Relaxed surfaces of CoTe4Al2 (P-3m1)

Miller indices refer to the conventional cell with roughly a = 4.0 Å, c = 13.5 Å. A slab's termination, or an adsorbate's site, needn't be the most stable one. Unless it was free, the lattice is the bulk crystal's, which may come from another functional.

A (0001) slab (2 Al, 1 Co and 4 Te atoms, net moment 1 μB), relaxed in r2SCAN+rVV10:
7
Lattice="4.0546 0 0 -2.0273 3.5114 0 0 0 24.5096" pbc="T T F"
Te 0 2.341 7.131
Al 2.027 1.17 8.391
Te 2.027 1.17 10.972
Co 0 0 12.255
Te 0 2.341 13.538
Al 0 2.341 16.118
Te 2.027 1.17 17.378
